Relaxed structures: R-3m NaLuS2(0001) on R-3m RbDyO2(10-14)

4 cells of NaLuS2(0001) on 2 of RbDyO2(10-14), with [1-100] along [1-210]; the film is strained by +3.6% and −1.5% in the plane and −0.6% along its normal. The learned potential PET-MAD placed the film on the substrate, for up to three pairs of terminations. DFT then relaxed up to 6 Å on each side of the interface, with the rest of the substrate held and the rest of the film rigid, and the same atoms of each slab alone.

The interface (16 Dy, 12 Lu, 12 Na, 32 O, 16 Rb and 24 S atoms), relaxed in r2SCAN+rVV10:
112
Lattice="6.9329 0 0 0 7.6131 0 0 0 53.76" pbc="T T F"
Rb 1.742 4.134 7.304
Rb 5.208 4.134 7.304
O 3.462 6.509 7.592
O 6.929 6.509 7.592
Dy 1.731 0.283 7.853
Dy 5.197 0.283 7.853
O 3.464 1.851 7.96
O 6.93 1.851 7.96
O 1.732 0.466 10.028
O 5.198 0.466 10.028
Dy 3.465 2.004 10.236
Dy 6.932 2.004 10.236
Rb 0.003 5.701 10.241
Rb 3.469 5.701 10.241
O 1.732 3.46 10.521
O 5.198 3.46 10.521
O 0 2.028 12.574
O 3.466 2.028 12.574
Dy 1.733 3.528 12.824
Dy 5.2 3.528 12.824
Rb 1.733 7.334 12.824
Rb 5.2 7.334 12.824
O 0 5.027 13.073
O 3.466 5.027 13.073
O 1.733 3.607 15.128
O 5.2 3.607 15.128
Rb 0 1.3 15.377
Rb 3.466 1.3 15.377
Dy 0 5.106 15.377
Dy 3.466 5.106 15.377
O 1.733 6.606 15.627
O 5.2 6.606 15.627
O 0 5.185 17.681
O 3.466 5.185 17.681
Rb 1.733 2.878 17.931
Rb 5.2 2.878 17.931
Dy 1.733 6.685 17.931
Dy 5.2 6.685 17.931
O 0 0.571 18.18
O 3.466 0.571 18.18
O 1.733 6.763 20.235
O 5.2 6.763 20.235
Dy 0 0.65 20.484
Dy 3.466 0.65 20.484
Rb 0 4.456 20.484
Rb 3.466 4.456 20.484
O 1.733 2.149 20.734
O 5.2 2.149 20.734
O 0.001 0.722 22.793
O 3.467 0.731 22.769
Dy 1.744 2.182 23.037
Rb 1.765 6.078 22.995
Dy 5.192 2.17 23.066
Rb 5.162 6.086 23.081
O 3.487 3.701 23.305
O 6.917 3.71 23.258
O 1.717 2.344 25.291
O 5.22 2.312 25.42
Dy 0.05 3.889 25.415
Dy 3.429 3.872 25.476
Rb 0.044 0.044 25.642
O 1.734 5.282 25.567
O 5.203 5.256 25.726
Rb 3.218 0.029 26.318
Na 5.506 2.036 27.683
Na 5.537 5.721 27.815
S 6.752 0.083 29.128
S 6.787 3.854 29.14
S 3.305 1.978 29.164
S 3.3 5.778 29.203
Lu 1.034 1.969 30.591
Lu 1.035 5.776 30.586
Lu 4.452 0.071 30.656
Lu 4.455 3.872 30.655
S 2.165 0.069 32.08
S 5.669 1.971 32.084
S 2.168 3.872 32.082
S 5.674 5.778 32.076
Na 6.818 0.067 33.878
Na 3.351 1.971 33.878
Na 6.818 3.874 33.878
Na 3.351 5.777 33.878
S 4.491 0.067 35.665
S 1.024 1.97 35.665
S 4.491 3.874 35.665
S 1.024 5.777 35.665
Lu 2.198 0.067 37.129
Lu 5.664 1.97 37.129
Lu 2.198 3.874 37.129
Lu 5.664 5.777 37.129
S 6.833 0.066 38.592
S 3.367 1.97 38.592
S 6.833 3.873 38.592
S 3.367 5.776 38.592
Na 4.507 0.067 40.379
Na 1.04 1.971 40.379
Na 4.507 3.874 40.379
Na 1.04 5.777 40.379
S 2.225 0.066 42.151
S 5.648 1.97 42.154
S 2.225 3.873 42.151
S 5.648 5.777 42.154
Lu 6.872 0.065 43.588
Lu 6.872 3.872 43.588
Lu 3.353 1.967 43.655
Lu 3.353 5.773 43.655
S 4.567 0.066 45.121
S 1.074 1.969 45.074
S 4.567 3.872 45.121
S 1.074 5.776 45.074
Na 5.777 1.968 46.475
Na 5.777 5.775 46.475

The strained slab of R-3m NaLuS2(0001) alone (12 Lu, 12 Na and 24 S atoms), relaxed in r2SCAN+rVV10:
48
Lattice="6.9329 0 0 0 7.6131 0 0 0 32" pbc="T T F"
Na 5.54 1.965 6.644
Na 5.542 5.77 6.645
S 6.758 0.062 8.01
S 6.758 3.868 8.01
S 3.31 1.965 8.057
S 3.311 5.771 8.056
Lu 4.448 0.061 9.529
Lu 1.04 1.964 9.46
Lu 4.447 3.868 9.53
Lu 1.04 5.771 9.459
S 2.161 0.061 10.955
S 5.675 1.965 10.954
S 2.161 3.868 10.955
S 5.675 5.771 10.954
Na 6.818 0.061 12.746
Na 3.351 1.965 12.746
Na 6.818 3.868 12.746
Na 3.351 5.771 12.746
S 4.491 0.061 14.533
S 1.024 1.964 14.533
S 4.491 3.868 14.533
S 1.024 5.771 14.533
Lu 2.198 0.061 15.997
Lu 5.664 1.964 15.997
Lu 2.198 3.868 15.997
Lu 5.664 5.771 15.997
S 6.833 0.06 17.46
S 3.367 1.964 17.46
S 6.833 3.867 17.46
S 3.367 5.77 17.46
Na 4.507 0.061 19.247
Na 1.04 1.965 19.247
Na 4.507 3.868 19.247
Na 1.04 5.771 19.247
S 2.225 0.06 21.019
S 5.648 1.964 21.022
S 2.225 3.867 21.019
S 5.648 5.771 21.022
Lu 6.872 0.059 22.456
Lu 3.353 1.961 22.523
Lu 6.872 3.866 22.456
Lu 3.353 5.767 22.523
S 1.074 1.963 23.942
S 1.074 5.77 23.942
S 4.567 0.06 23.989
S 4.567 3.866 23.989
Na 5.778 1.963 25.343
Na 5.778 5.769 25.343
